Relaxed structures: In0.5Ga0.5Sb/Al0.625Ga0.375Sb on In0.25Al0.75Sb(001)

Each layer is strained to the substrate's lattice, and an alloy is one quasirandom cell.

Bulk Al0.625Ga0.375Sb, strained in its (001) plane (Al0.625Ga0.375Sb), relaxed in r2SCAN+rVV10:
{"group": "Pm", "cell": {"a": 8.846, "b": 8.846, "c": 12.084, "beta": 90.0}, "sites": [["Al", "1a", 0.5007, 0, 0.0621], ["Al", "1a", 0.9994, 0, 0.0619], ["Al", "1a", 0.9999, 0, 0.563], ["Al", "1b", 0.9994, 0.5, 0.0618], ["Al", "2c", 0.2504, 0.2504, 0.8118], ["Al", "2c", 0.2504, 0.2505, 0.3131], ["Al", "2c", 0.7496, 0.2505, 0.3131], ["Ga", "1a", 0.5004, 0, 0.563], ["Ga", "1b", 0.5003, 0.5, 0.5631], ["Ga", "1b", 0.5006, 0.5, 0.0618], ["Ga", "1b", 0.9996, 0.5, 0.5631], ["Ga", "2c", 0.7495, 0.2504, 0.812], ["Sb", "1a", 0.2501, 0, 0.1875], ["Sb", "1a", 0.2512, 0, 0.6873], ["Sb", "1a", 0.7489, 0, 0.6882], ["Sb", "1a", 0.75, 0, 0.1881], ["Sb", "1b", 0.2501, 0.5, 0.6865], ["Sb", "1b", 0.251, 0.5, 0.1868], ["Sb", "1b", 0.7489, 0.5, 0.1873], ["Sb", "1b", 0.7498, 0.5, 0.6875], ["Sb", "2c", 0.5002, 0.2501, 0.4388], ["Sb", "2c", 0.5009, 0.251, 0.9371], ["Sb", "2c", 0.9991, 0.2501, 0.9364], ["Sb", "2c", 0.9998, 0.2511, 0.4381]]}

A superlattice of the two layers (17 Al, 19 Ga, 12 In and 48 Sb atoms), relaxed in r2SCAN:
96
Lattice="8.8459 0 0 0 8.8459 0 0 0 37.2593" pbc="T T T"
Ga 8.826 4.444 0.75
Ga 4.439 4.44 0.751
Ga 4.444 8.828 0.761
In 8.829 8.835 0.812
Sb 2.211 4.428 2.207
Sb 2.331 0.003 2.332
Sb 6.63 4.494 2.28
Sb 6.518 8.765 2.404
Ga 6.589 6.589 3.916
In 6.593 2.247 3.972
In 2.259 2.259 3.969
In 2.248 6.595 3.969
Sb 8.727 6.63 5.473
Sb 0.004 2.206 5.606
Sb 4.536 6.528 5.597
Sb 4.426 2.318 5.731
In 8.807 4.462 7.239
In 4.461 8.806 7.248
In 8.799 8.797 7.244
Ga 4.466 4.466 7.256
Sb 2.311 4.527 8.785
Sb 6.537 4.426 8.901
Sb 2.207 8.737 8.896
Sb 6.63 0.003 9.012
In 2.245 2.245 10.429
Ga 2.248 6.594 10.43
Ga 6.602 6.602 10.439
Ga 6.595 2.25 10.451
Sb 0.002 6.53 11.871
Sb 8.745 2.319 11.978
Sb 4.427 6.629 11.984
Sb 4.52 2.211 12.09
Ga 4.455 4.456 13.535
Ga 8.807 4.463 13.52
Ga 4.462 8.807 13.536
In 8.81 8.811 13.503
Sb 2.299 0.001 15.042
Sb 2.204 4.428 14.962
Sb 6.634 4.53 15.084
Sb 6.55 8.735 15.164
In 2.232 2.24 16.701
In 6.618 2.233 16.703
In 2.224 6.611 16.705
Ga 6.61 6.608 16.741
Sb 8.76 6.632 18.312
Sb 0.002 2.211 18.389
Sb 4.425 2.237 18.429
Sb 4.498 6.609 18.352
Ga 4.442 4.443 19.898
Al 8.832 4.44 19.856
Al 4.437 8.829 19.867
Al 8.83 8.827 19.855
Sb 2.213 4.444 21.37
Sb 6.638 4.425 21.403
Sb 2.208 8.824 21.367
Sb 6.637 8.843 21.397
Al 2.212 2.213 22.871
Al 6.634 2.212 22.906
Al 2.212 6.632 22.91
Al 6.635 6.633 22.913
Sb 0.007 2.219 24.403
Sb 4.417 2.21 24.407
Sb -0.001 6.626 24.42
Sb 4.425 6.635 24.422
Al 0.003 0.003 25.918
Ga 4.426 0.003 25.919
Ga 0 4.419 25.92
Ga 4.423 4.419 25.918
Sb 2.221 0 27.419
Sb 6.628 0.002 27.425
Sb 2.212 4.422 27.415
Sb 6.634 4.42 27.421
Al 2.213 2.212 28.923
Ga 6.63 2.212 28.923
Al 2.213 6.633 28.923
Ga 6.63 6.633 28.923
Sb 4.43 2.213 30.428
Sb 8.838 2.211 30.43
Sb 4.428 6.632 30.433
Sb 8.839 6.636 30.434
Al 8.843 0.003 31.949
Ga 4.428 4.419 31.915
Al 8.844 4.42 31.944
Al 4.427 0.003 31.952
Sb 2.238 4.414 33.437
Sb 6.611 4.421 33.434
Sb 2.212 0.011 33.473
Sb 6.636 0.004 33.469
Al 2.231 2.228 34.996
Al 6.619 2.227 34.966
Al 2.23 6.621 34.955
Al 6.619 6.621 34.956
Sb 0 6.562 36.424
Sb 4.444 2.209 36.527
Sb 8.83 2.293 36.459
Sb 4.425 6.636 36.49
